Relaxed point defects in Mg3Ta2O8 (C2/c)

Each is one defect in a periodic cell, named by the atoms that it adds and removes. Nearby atoms may have rearranged, and its site needn't be the most stable one. Unless it was free, the lattice is the bulk crystal's, which may come from another functional.

One interstitial Mg atom (Mg25O64Ta16, charge +2), loosely relaxed in r2SCAN:
105
Lattice="-4.7634 0 -8.6043 8.8938 -8.4046 0.0708 -8.8938 -8.4046 -0.0708" pbc="T T T"
Mg -6.21 -3.958 -8.556
Mg -10.65 -8.176 -8.479
Mg -3.332 -12.735 -8.44
O -4.937 -11.46 -7.997
O -0.15 -7.324 -7.891
O -9.066 -7.237 -7.821
O -4.61 -3.1 -7.841
O -4.833 -16.013 -7.66
O -0.461 -11.751 -7.659
O -9.068 -11.713 -7.662
O -4.909 -7.555 -7.729
Ta -4.608 -9.562 -7.57
O -7.109 -13.592 -7.467
Ta -0.106 -5.497 -7.469
Ta -9.008 -5.379 -7.479
O -6.772 -9.566 -7.385
O -2.718 -9.511 -7.443
O -2.203 -5.261 -7.352
Ta -4.547 -1.251 -7.446
O -2.251 -13.78 -7.255
Mg -7.003 -11.603 -7.326
O 2.2 -9.615 -7.283
O -11.564 -9.459 -7.305
O -7.124 -5.167 -7.303
Mg -5.773 -14.719 -6.53
Mg -5.782 -6.328 -6.464
Mg -1.341 -10.522 -6.442
Mg -1.285 -2.179 -6.383
O -4.876 -9.483 -5.644
O -0.049 -9.334 -5.568
O -4.483 -5.162 -5.552
O -0.48 -13.749 -5.456
O -4.492 -13.57 -5.518
O -8.906 -9.37 -5.545
O -0.445 -5.477 -5.537
O -6.847 -11.371 -5.358
O 3.959 -9.654 -5.431
Ta 1.833 -9.548 -5.354
Ta -2.598 -5.329 -5.429
Ta -2.607 -13.819 -5.317
Ta -7.024 -9.479 -5.338
O -2.296 -11.7 -5.197
O -6.673 -7.497 -5.195
O 2.209 -7.513 -5.171
O -2.285 -3.329 -5.172
O -2.581 -7.207 -5.133
O -2.569 -15.666 -4.995
O 1.777 -11.382 -4.816
Mg -9.878 -8.155 -4.359
Mg -0.977 -8.055 -4.424
Mg -5.477 -3.926 -4.387
Mg -5.571 -12.401 -4.317
Mg -3.826 -8.506 -4.339
Mg 5.062 -8.627 -4.188
Mg 0.566 -12.829 -4.107
Mg 0.083 -5.04 -3.66
O -2.241 -9.448 -3.622
O -6.699 -5.308 -3.535
O 2.062 -5.297 -3.472
O -2.248 -1.115 -3.526
O -6.862 -9.284 -3.413
O 1.904 -9.151 -3.355
O -2.231 -5.089 -3.413
O -2.48 -13.414 -3.345
Ta -2.356 -11.286 -3.3
Ta -6.589 -7.153 -3.186
Ta 2.301 -7.162 -3.18
Ta -2.176 -2.962 -3.176
O -4.359 -11.401 -3.072
O -8.716 -7.279 -3.081
O -4.703 -7.322 -3.066
O 0.074 -7.074 -3.087
O -4.288 -3.169 -3.054
O 4.166 -7.334 -2.984
O -0.296 -3.195 -2.998
O -0.431 -11.641 -2.822
Mg -7.846 -10.468 -2.192
Mg 1.043 -10.416 -2.197
Mg -3.373 -6.165 -2.193
Mg -3.409 -14.629 -2.106
O -2.583 -11.384 -1.253
O -2.115 -7.381 -1.285
O -6.909 -7.349 -1.282
O 2.304 -11.577 -1.193
O 6.855 -7.372 -1.183
O 1.894 -7.236 -1.245
O 2.368 -3.185 -1.189
O -2.53 -2.993 -1.24
Ta -0.137 -15.719 -1.053
Ta -4.651 -11.397 -1.068
Ta -0.24 -7.212 -1.115
Mg -0.977 -12.385 -1.023
Ta 4.208 -11.457 -1.048
O 0.063 -9.235 -0.961
O -4.314 -5.061 -0.883
O 0.112 -0.914 -0.855
O 4.307 -9.58 -0.765
O -0.187 -5.336 -0.781
O 4.48 -5.039 -0.828
O 0.12 -13.867 -0.727
O -4.641 -9.55 -0.672
Mg 5.915 -8.715 -0.065
Mg -3.075 -8.556 -0.057
Mg 1.397 -4.444 -0.063
Mg 3.032 -8.254 -0.023

One interstitial Ta atom (Mg24O64Ta17, charge +5), loosely relaxed in r2SCAN:
105
Lattice="-4.7634 0 -8.6043 8.8938 -8.4046 0.0708 -8.8938 -8.4046 -0.0708" pbc="T T T"
Mg -3.514 -12.68 -8.484
O -9.061 -7.231 -7.984
Mg -6.757 -11.679 -7.829
O -4.722 -3.087 -7.819
O -9.103 -11.686 -7.747
O -0.313 -11.638 -7.714
O -4.844 -7.551 -7.691
O -0.019 -7.221 -7.67
O -4.992 -15.833 -7.63
O -4.741 -11.424 -7.562
Ta -9.012 -5.386 -7.589
Ta -0.383 -5.218 -7.561
Ta -4.584 -1.258 -7.551
O -7.199 -13.681 -7.452
Ta -4.425 -9.527 -7.492
O -11.629 -9.429 -7.531
O -2.188 -13.609 -7.372
O -6.719 -9.575 -7.436
O -2.543 -9.42 -7.391
O 2.086 -9.32 -7.364
O -2.309 -5.318 -7.362
O -7.125 -5.248 -7.414
Ta 1.929 -7.167 -7.326
Mg -5.798 -6.344 -6.494
Mg -1.384 -2.152 -6.528
Mg -1.319 -10.613 -6.371
O -0.399 -13.661 -5.577
O -4.866 -9.589 -5.553
O -9.016 -9.427 -5.595
O -4.441 -5.267 -5.563
O -0.497 -5.246 -5.579
O -4.354 -13.639 -5.541
O -6.853 -11.455 -5.479
Ta -7.135 -9.551 -5.491
O 3.976 -9.374 -5.531
Ta -2.477 -13.724 -5.391
O 0.015 -9.465 -5.442
O 2.12 -7.426 -5.412
Mg 4.326 -7.242 -5.394
Ta 1.869 -9.729 -5.344
O -6.721 -7.566 -5.283
Ta -2.579 -5.436 -5.311
O -2.558 -15.613 -5.217
Mg -4.811 -11.728 -5.18
O -2.465 -11.651 -5.16
O -2.342 -3.273 -5.221
O 1.982 -11.55 -5.083
O -2.512 -7.275 -4.981
Mg -10.091 -8.249 -4.399
Mg 0.826 -4.287 -4.434
Mg -0.983 -8.263 -4.262
Mg -5.387 -4.1 -4.335
Mg 0.65 -12.886 -4.168
Mg -3.794 -8.695 -4.191
O -6.678 -5.41 -3.571
O -2.217 -9.559 -3.457
O -6.974 -9.314 -3.52
O 2.212 -9.285 -3.461
O -2.326 -13.454 -3.378
O 2.072 -5.308 -3.403
O -2.513 -5.027 -3.382
Mg 4.425 -9.363 -3.298
O 4.149 -7.359 -3.275
Ta -6.614 -7.278 -3.318
Ta -2.118 -3.028 -3.301
O -4.332 -11.373 -3.174
O -8.874 -7.252 -3.174
O -0.245 -3.116 -3.192
O -2.373 -1.092 -3.238
O -0.216 -11.505 -3.101
Ta -2.101 -11.425 -3.105
Ta 2.215 -7.072 -3.097
O -4.358 -2.986 -3.116
O -4.763 -7.424 -3.049
O 0.226 -7.433 -3.01
Mg -3.436 -14.61 -2.237
Mg -7.906 -10.393 -2.192
Mg 1.083 -10.378 -2.168
Mg -3.423 -6.272 -2.164
Ta -4.687 -11.377 -1.325
O -7.042 -7.439 -1.348
O -2.051 -7.398 -1.312
O -2.452 -2.995 -1.303
Ta -0.102 -15.476 -1.21
O -2.566 -11.467 -1.22
O 2.072 -7.239 -1.201
O 2.31 -3.096 -1.156
O 2.325 -11.505 -1.128
O 4.475 -9.497 -1.093
Ta -0.199 -7.257 -1.065
Ta 4.197 -11.452 -1.026
Mg 6.55 -9.381 -0.989
O -4.317 -5.004 -0.992
O 0.01 -13.707 -0.928
O 0.163 -9.286 -0.854
O 6.785 -7.329 -0.872
O 4.384 -5.068 -0.918
O -0.183 -0.887 -0.878
O -4.601 -9.555 -0.831
O -0.141 -5.385 -0.8
Mg -3.031 -8.619 -0.138
Mg -5.832 -8.203 -0.056
Mg 1.363 -4.415 -0.1
Mg 3.304 -8.286 -0.011
Mg -1.455 -4.089 -0.048

One interstitial Ta atom (Mg24O64Ta17, charge +4, atomic moments summing to 0.8 μB), loosely relaxed in r2SCAN:
105
Lattice="-4.7634 0 -8.6043 8.8938 -8.4046 0.0708 -8.8938 -8.4046 -0.0708" pbc="T T T"
Mg -3.516 -12.67 -8.464
O -9.055 -7.239 -7.977
O -9.102 -11.687 -7.758
Mg -6.777 -11.671 -7.818
O -4.708 -3.118 -7.813
O -0.321 -11.645 -7.713
O -4.843 -7.542 -7.703
O -0.041 -7.195 -7.7
O -4.86 -15.91 -7.573
Ta -9.014 -5.394 -7.588
Ta -0.375 -5.258 -7.561
O -4.748 -11.416 -7.546
O -11.59 -9.47 -7.535
Ta -4.432 -9.514 -7.494
Ta -4.55 -1.284 -7.527
O -7.219 -13.659 -7.428
O -2.188 -13.615 -7.366
O -6.722 -9.562 -7.428
O -2.548 -9.412 -7.413
O 2.124 -9.318 -7.377
Ta 2.004 -7.14 -7.426
O -7.126 -5.252 -7.414
O -2.317 -5.322 -7.363
Mg -5.801 -6.352 -6.488
Mg -1.357 -2.167 -6.512
Mg -1.327 -10.601 -6.383
O -0.396 -13.661 -5.574
O -4.866 -9.574 -5.552
O -9.016 -9.426 -5.563
O -4.452 -5.254 -5.571
O -0.517 -5.235 -5.571
O -4.349 -13.646 -5.544
O -6.85 -11.443 -5.476
Ta -7.133 -9.532 -5.474
O -0.003 -9.449 -5.458
O 4.009 -9.426 -5.513
Ta -2.474 -13.728 -5.381
Ta 1.859 -9.666 -5.368
O 2.184 -7.461 -5.366
Mg 4.337 -7.27 -5.397
O -6.744 -7.554 -5.275
Ta -2.588 -5.433 -5.322
O -2.541 -15.614 -5.189
Mg -4.814 -11.729 -5.18
O -2.462 -11.651 -5.169
O -2.351 -3.272 -5.217
O 1.976 -11.504 -5.108
O -2.544 -7.271 -4.979
Mg 0.822 -4.28 -4.447
Mg -5.401 -4.067 -4.368
Mg -1.008 -8.259 -4.278
Mg -10.077 -8.24 -4.341
Mg 0.662 -12.833 -4.204
Mg -3.833 -8.681 -4.162
O -6.689 -5.379 -3.589
O -2.24 -9.552 -3.463
O -6.954 -9.314 -3.513
O 2.216 -9.305 -3.455
O -2.339 -13.446 -3.373
O 2.075 -5.301 -3.43
O -2.518 -5.033 -3.385
Mg 4.413 -9.373 -3.296
O 4.156 -7.365 -3.265
Ta -6.678 -7.245 -3.289
Ta -2.121 -3.039 -3.298
O -4.327 -11.38 -3.169
Ta 2.212 -7.079 -3.187
O -0.246 -3.116 -3.194
O -2.381 -1.109 -3.233
O -0.223 -11.491 -3.107
Ta -2.108 -11.418 -3.105
O -8.843 -7.278 -3.112
O -4.364 -3 -3.111
O -4.805 -7.407 -3.035
O 0.209 -7.427 -3.041
Mg -3.445 -14.623 -2.237
Mg -7.912 -10.379 -2.192
Mg 1.084 -10.372 -2.172
Mg -3.437 -6.277 -2.173
Ta -4.69 -11.38 -1.311
O -7.031 -7.412 -1.322
O -2.039 -7.389 -1.327
O 2.048 -7.269 -1.258
O -2.455 -3.015 -1.299
O -2.555 -11.455 -1.221
O 2.308 -3.09 -1.169
Ta -0.117 -15.468 -1.092
O 2.315 -11.51 -1.122
O 4.471 -9.517 -1.089
Ta -0.172 -7.254 -1.092
Ta 4.188 -11.461 -1.027
Mg 6.555 -9.404 -0.982
O -4.322 -5.015 -0.986
O -0.014 -13.686 -0.88
O 0.141 -9.295 -0.857
O 6.742 -7.375 -0.938
O 4.384 -5.055 -0.926
O -0.179 -0.913 -0.858
O -4.583 -9.551 -0.841
O -0.13 -5.384 -0.817
Mg -3.014 -8.614 -0.152
Mg -5.825 -8.216 -0.059
Mg 1.372 -4.415 -0.106
Mg 3.301 -8.267 -0.045
Mg -1.444 -4.098 -0.045

O in place of one Mg atom (Mg23O65Ta16, charge +2), loosely relaxed in r2SCAN:
104
Lattice="-4.7634 0 -8.6043 8.8938 -8.4046 0.0708 -8.8938 -8.4046 -0.0708" pbc="T T T"
O -4.163 -4.272 -8.592
Mg -6.197 -12.364 -8.537
Mg -1.759 -7.934 -8.337
O -9.032 -7.312 -8.047
O -4.588 -11.434 -7.874
Mg -6.998 -3.3 -7.89
O -4.851 -3.286 -7.949
O 0.024 -7.282 -7.828
O -9.413 -11.83 -7.747
O -0.19 -11.714 -7.662
O -4.771 -7.526 -7.736
O -4.845 -15.913 -7.643
Ta -9.061 -5.489 -7.613
O -11.576 -9.46 -7.49
Ta -0.101 -5.416 -7.467
Ta -4.55 -0.946 -7.518
O -2.205 -13.723 -7.361
O 2.233 -9.751 -7.37
Ta -4.536 -9.621 -7.386
O -6.625 -9.511 -7.368
O -7.171 -5.206 -7.35
O -7.116 -13.549 -7.289
O -2.665 -9.355 -7.273
O -2.165 -5.807 -7.299
Mg -1.304 -10.577 -6.484
Mg -5.783 -6.324 -6.532
Mg -1.386 -2.2 -6.441
Mg 3.087 -6.28 -6.347
O -8.934 -9.377 -5.703
O -0.455 -13.914 -5.562
O -4.433 -13.547 -5.624
O -0.003 -9.383 -5.569
O -4.461 -5.175 -5.645
O -4.87 -9.654 -5.497
O 4.004 -9.633 -5.541
O -0.447 -5.386 -5.504
Ta -2.56 -13.813 -5.38
Ta -7.081 -9.575 -5.434
Ta -2.578 -5.424 -5.436
Ta 1.85 -9.602 -5.311
O -2.189 -11.772 -5.204
O 1.927 -11.508 -5.156
O -6.629 -7.551 -5.247
O 2.24 -7.602 -5.182
O -2.3 -3.404 -5.213
O -2.61 -15.69 -5.063
O -7.005 -11.423 -5.054
O -2.596 -7.248 -4.875
Mg -9.871 -8.144 -4.479
Mg -5.374 -12.308 -4.419
Mg -5.365 -3.96 -4.405
Mg 0.651 -12.89 -4.321
Mg -0.966 -8.158 -4.333
Mg -3.789 -8.689 -4.159
Mg 5.106 -8.719 -4.175
Mg 0.672 -4.434 -4.247
O 2.294 -5.368 -3.625
O -6.633 -5.327 -3.638
O -2.152 -1.194 -3.649
O -2.153 -9.564 -3.531
O -7.043 -9.197 -3.466
O -2.456 -13.496 -3.418
O 1.94 -9.311 -3.38
O -2.536 -5.021 -3.384
Ta -6.586 -7.181 -3.278
Ta -2.133 -11.433 -3.195
Ta 2.313 -7.191 -3.197
O -8.784 -7.133 -3.168
Ta -2.173 -3.052 -3.175
O -0.239 -11.671 -3.059
O -4.25 -11.462 -3.093
O -4.348 -2.928 -3.086
O 4.17 -7.46 -2.981
O -4.744 -7.437 -2.963
O 0.181 -7.214 -3.045
O -0.297 -3.27 -3.001
Mg -3.396 -14.684 -2.179
Mg -7.919 -10.447 -2.24
Mg 1.041 -10.533 -2.137
Mg -3.385 -6.226 -2.135
O 2.371 -3.098 -1.386
O -2.473 -11.45 -1.27
O -7.011 -7.281 -1.322
Ta -0.2 -15.587 -1.204
O 2.33 -11.632 -1.198
O 6.827 -7.468 -1.248
O -1.985 -7.329 -1.249
O 1.934 -7.24 -1.243
O -2.566 -2.918 -1.242
Ta -4.695 -11.499 -1.147
Ta 4.202 -11.36 -1.09
Ta -0.095 -7.45 -1.102
O -4.395 -5.019 -0.952
O 0.064 -9.313 -0.941
O 4.598 -5.095 -0.866
O 0.052 -0.873 -0.878
O -4.516 -9.632 -0.796
O -0.199 -13.779 -0.693
O 4.168 -9.528 -0.624
O -0.228 -5.068 -0.591
Mg -5.801 -8.298 -0.164
Mg -2.961 -8.685 -0.145
Mg 5.862 -8.712 -0.067
Mg 1.39 -12.858 -0.018

O in place of one Mg atom (Mg23O65Ta16, charge -2), loosely relaxed in r2SCAN:
104
Lattice="-4.7634 0 -8.6043 8.8938 -8.4046 0.0708 -8.8938 -8.4046 -0.0708" pbc="T T T"
Mg -6.17 -12.322 -8.504
Mg -6.339 -3.695 -8.377
Mg -1.74 -7.888 -8.284
O -8.976 -7.244 -7.997
O -4.545 -11.417 -7.864
O 0.086 -7.259 -7.86
O -4.669 -2.982 -7.802
O -4.951 -15.937 -7.705
O -9.435 -11.825 -7.731
O -0.421 -11.731 -7.661
O -4.892 -7.496 -7.72
Ta -9.01 -5.396 -7.572
Ta -4.553 -9.544 -7.518
Ta -4.516 -1.196 -7.511
O -2.22 -13.783 -7.353
O -6.666 -9.613 -7.361
O -11.527 -9.348 -7.395
Ta -0.084 -5.401 -7.449
O -7.092 -13.524 -7.273
O 2.17 -9.65 -7.335
O -2.095 -5.9 -7.271
O -2.681 -9.302 -7.242
O -7.166 -5.104 -7.231
Mg -5.803 -6.306 -6.479
Mg -1.363 -10.525 -6.432
Mg 3.08 -6.338 -6.359
Mg -1.379 -2.173 -6.425
O -4.438 -13.59 -5.591
O -8.895 -9.407 -5.649
O -4.447 -5.22 -5.586
O -0.448 -13.82 -5.531
O -4.901 -9.542 -5.542
O 3.99 -9.545 -5.5
O -0.038 -9.382 -5.527
Ta -2.557 -5.432 -5.454
O -0.421 -5.292 -5.487
Ta -2.552 -13.789 -5.385
Ta -7.013 -9.605 -5.397
Ta 1.855 -9.582 -5.397
O -2.218 -11.774 -5.199
O 2.174 -7.58 -5.169
O -6.705 -7.537 -5.235
O -2.345 -3.385 -5.232
O -2.513 -15.654 -5.029
O -6.968 -11.45 -4.98
O 1.935 -11.448 -5.026
O -2.546 -7.238 -4.83
Mg -9.819 -8.172 -4.413
Mg -5.36 -3.944 -4.408
Mg 0.675 -12.815 -4.287
Mg -5.385 -12.394 -4.327
Mg -3.804 -8.648 -4.196
Mg 5.13 -8.634 -4.238
Mg -0.963 -8.2 -4.237
Mg 0.681 -4.481 -4.116
O -2.191 -1.178 -3.692
O -2.209 -9.598 -3.592
O 2.306 -5.414 -3.582
O -6.638 -5.324 -3.644
O -2.441 -13.48 -3.397
O 1.964 -9.285 -3.388
O -6.992 -9.217 -3.426
O -2.504 -5.014 -3.401
Ta -2.141 -11.439 -3.17
Ta -6.63 -7.18 -3.25
Ta -2.203 -3.036 -3.217
O -4.225 -11.473 -3.084
Ta 2.315 -7.272 -3.148
O -8.74 -7.179 -3.114
O -4.338 -2.972 -3.064
O -0.238 -11.616 -3.021
O -4.758 -7.415 -2.983
O 4.21 -7.439 -3.002
O 0.186 -7.202 -3.049
O -0.323 -3.19 -3.04
Mg -3.383 -14.676 -2.167
Mg -3.328 -6.264 -2.156
Mg 1.048 -10.423 -2.101
Mg 0.985 -2.074 -2.109
O 2.435 -3.11 -1.461
O -2.049 -7.538 -1.389
O 6.842 -7.467 -1.3
O -6.965 -7.18 -1.279
O -2.553 -2.822 -1.258
O 2.347 -11.619 -1.23
O -2.452 -11.396 -1.243
O 1.988 -7.392 -1.248
Ta -0.192 -15.597 -1.073
Ta -4.702 -11.462 -1.13
Ta -0.149 -7.121 -1.094
Ta 4.223 -11.341 -1.04
O 0.557 -5.292 -0.969
O 0.097 -9.227 -0.881
O -4.254 -4.997 -0.939
O 0.138 -0.816 -0.895
O -0.918 -5.282 -0.844
O 4.648 -5.065 -0.848
O -0.189 -13.731 -0.688
O -4.56 -9.595 -0.726
O 4.184 -9.508 -0.609
Mg -2.946 -8.706 -0.138
Mg 5.9 -8.711 -0.092
Mg -5.801 -8.2 -0.067
Mg 1.416 -12.84 -0.022

O in place of one Mg atom (Mg23O65Ta16, charge -4), loosely relaxed in r2SCAN:
104
Lattice="-4.7634 0 -8.6043 8.8938 -8.4046 0.0708 -8.8938 -8.4046 -0.0708" pbc="T T T"
Mg -6.204 -12.167 -8.376
Mg -1.773 -7.812 -8.264
O -4.636 -5.77 -8.326
O -8.868 -7.221 -8.079
O -4.737 -2.892 -7.98
O -5.691 -7.928 -7.863
O -4.431 -11.492 -7.814
O 0.065 -7.207 -7.828
O -4.861 -15.871 -7.739
O -9.416 -11.805 -7.723
O -0.526 -11.712 -7.61
Ta -4.589 -9.622 -7.601
Ta -8.962 -5.365 -7.626
Ta -4.536 -1.146 -7.551
O -11.518 -9.334 -7.49
O -2.222 -13.897 -7.382
O -6.703 -10.166 -7.36
Ta -0.072 -5.354 -7.392
O 2.187 -9.428 -7.265
O -2.082 -5.867 -7.25
O -7.143 -5.062 -7.343
O -7.071 -13.51 -7.232
O -2.761 -9.173 -7.18
Mg -5.741 -6.323 -6.698
Mg -1.365 -2.115 -6.468
Mg 3.119 -6.349 -6.379
Mg -1.412 -10.426 -6.347
O -8.872 -9.355 -5.699
O -0.42 -13.823 -5.571
O -4.427 -13.604 -5.586
O -4.944 -9.499 -5.573
O -4.48 -5.241 -5.643
O 4.053 -9.515 -5.525
Ta -2.606 -5.363 -5.468
O -0.424 -5.23 -5.454
Ta -2.536 -13.841 -5.44
Ta -6.991 -9.661 -5.421
Ta 1.885 -9.527 -5.351
O -0.013 -9.347 -5.403
O -2.241 -11.84 -5.259
O -6.685 -7.529 -5.273
O -2.287 -3.336 -5.249
O 2.261 -7.527 -5.105
O -2.529 -15.691 -4.99
O 2.057 -11.389 -4.96
O -7.014 -11.46 -4.85
O -2.481 -7.125 -4.714
Mg 0.749 -12.777 -4.386
Mg -9.794 -8.163 -4.415
Mg -5.372 -12.391 -4.347
Mg -3.8 -8.571 -4.277
Mg -5.227 -3.978 -4.289
Mg 5.103 -8.718 -4.108
Mg 0.659 -4.606 -3.984
Mg -1.019 -8.197 -3.927
O -2.287 -9.694 -3.81
O -6.622 -5.298 -3.639
O -2.126 -1.169 -3.632
O 2.39 -5.359 -3.481
O -3.009 -4.815 -3.496
O -2.423 -13.497 -3.425
O -7.014 -9.207 -3.447
O 2.002 -9.222 -3.338
Ta -6.602 -7.167 -3.314
Ta -2.136 -11.493 -3.226
Ta -2.219 -3.025 -3.175
O -0.22 -11.592 -3.123
O -4.234 -11.501 -3.079
Ta 2.321 -7.223 -3.073
O -8.73 -7.13 -3.142
O 0.278 -7.018 -3.084
O -4.741 -7.396 -3.001
O -0.336 -3.242 -2.964
O -4.358 -2.662 -3.033
O 4.229 -7.453 -2.881
Mg 1.125 -10.489 -2.169
Mg -7.916 -10.437 -2.184
Mg -3.148 -6.262 -2.157
Mg -3.366 -14.63 -2.148
O -1.989 -7.898 -1.703
O -1.365 -5.496 -1.619
O -6.456 -11.443 -1.466
O 2.401 -11.642 -1.259
O -2.408 -11.43 -1.305
O 6.85 -7.41 -1.271
O -6.942 -7.173 -1.32
O 1.894 -7.244 -1.181
O -2.539 -2.908 -1.222
Ta -0.165 -15.533 -1.106
Ta -4.677 -11.442 -1.13
Ta -0.28 -6.994 -1.071
Ta 4.272 -11.299 -0.988
O -4.313 -4.966 -0.958
O 0.266 -9.3 -0.902
O 0.1 -0.749 -0.944
O 4.659 -5.036 -0.818
O -0.199 -13.67 -0.705
O -4.438 -9.601 -0.69
O 4.181 -9.472 -0.492
Mg 1.474 -12.884 -0.063
Mg -2.741 -8.741 -0.087
Mg 5.892 -8.622 -0.053
Mg -5.715 -8.178 -0.126
Mg -1.141 -4.225 -0.148

O in place of one Mg atom (Mg23O65Ta16, charge +1, atomic moments summing to 0.9 μB), loosely relaxed in r2SCAN:
104
Lattice="-4.7634 0 -8.6043 8.8938 -8.4046 0.0708 -8.8938 -8.4046 -0.0708" pbc="T T T"
O -4.205 -4.274 -8.56
Mg -6.203 -12.373 -8.518
Mg -1.76 -7.899 -8.304
O -9.05 -7.317 -8.046
O -4.593 -11.425 -7.877
Mg -7.006 -3.316 -7.911
O -4.938 -3.241 -7.941
O 0.053 -7.287 -7.848
O -4.862 -15.965 -7.665
O -9.41 -11.835 -7.748
O -0.192 -11.715 -7.667
O -4.765 -7.525 -7.717
Ta -9.06 -5.489 -7.616
O -11.587 -9.487 -7.502
Ta -0.108 -5.425 -7.466
Ta -4.563 -1.02 -7.541
O -2.208 -13.712 -7.357
O 2.204 -9.746 -7.368
Ta -4.529 -9.602 -7.399
O -6.627 -9.502 -7.366
O -7.113 -13.558 -7.271
O -2.661 -9.355 -7.271
O -2.124 -5.86 -7.283
O -7.193 -5.214 -7.336
Mg -1.3 -10.574 -6.485
Mg -5.782 -6.314 -6.533
Mg 3.097 -6.307 -6.368
Mg -1.386 -2.213 -6.439
O -8.935 -9.383 -5.698
O -0.464 -13.912 -5.562
O -4.436 -13.56 -5.625
O 4 -9.625 -5.551
O -0.005 -9.383 -5.558
O -4.449 -5.198 -5.637
O -4.87 -9.632 -5.504
O -0.437 -5.36 -5.494
Ta -2.56 -13.805 -5.372
Ta -7.075 -9.567 -5.432
Ta -2.563 -5.443 -5.446
Ta 1.851 -9.601 -5.317
O -6.638 -7.543 -5.253
O -2.184 -11.772 -5.208
O 2.24 -7.6 -5.176
O -2.321 -3.403 -5.217
O -2.601 -15.688 -5.072
O 1.927 -11.5 -5.147
O -6.982 -11.415 -5.054
O -2.584 -7.255 -4.846
Mg -9.87 -8.148 -4.466
Mg -5.364 -12.316 -4.411
Mg -5.36 -3.97 -4.423
Mg 0.651 -12.885 -4.323
Mg -0.96 -8.165 -4.311
Mg 0.69 -4.42 -4.252
Mg -3.784 -8.691 -4.151
Mg 5.102 -8.711 -4.192
O -2.168 -1.186 -3.658
O 2.296 -5.37 -3.62
O -6.636 -5.327 -3.64
O -2.148 -9.568 -3.52
O -7.041 -9.193 -3.466
O -2.445 -13.503 -3.414
O 1.94 -9.302 -3.38
O -2.525 -5.014 -3.378
Ta -6.588 -7.182 -3.28
Ta -2.127 -11.437 -3.186
Ta 2.313 -7.194 -3.188
O -8.772 -7.136 -3.164
Ta -2.17 -3.05 -3.188
O -0.227 -11.668 -3.057
O -4.221 -11.464 -3.108
O -4.366 -2.93 -3.098
O 4.173 -7.458 -2.986
O -4.744 -7.437 -2.959
O 0.181 -7.209 -3.029
O -0.297 -3.246 -3.036
Mg -3.391 -14.686 -2.176
Mg -7.907 -10.463 -2.244
Mg 1.033 -10.51 -2.127
Mg -3.383 -6.221 -2.143
O 2.411 -3.082 -1.424
O -2.443 -11.452 -1.268
O 6.832 -7.481 -1.272
O -7.007 -7.283 -1.32
O -2.582 -2.901 -1.258
Ta -0.202 -15.603 -1.193
O 2.323 -11.625 -1.196
Ta -4.697 -11.497 -1.157
O -1.984 -7.319 -1.245
O 1.943 -7.222 -1.234
Ta 4.201 -11.355 -1.103
Ta -0.091 -7.395 -1.081
O -4.399 -5.017 -0.957
O 0.073 -9.274 -0.929
O 4.615 -5.091 -0.868
O 0.056 -0.873 -0.902
O -4.499 -9.628 -0.796
O -0.197 -13.793 -0.662
O 4.154 -9.529 -0.625
O -0.3 -5.101 -0.572
Mg -5.806 -8.32 -0.172
Mg -2.957 -8.678 -0.145
Mg 5.859 -8.718 -0.088
Mg 1.386 -12.847 -0.013
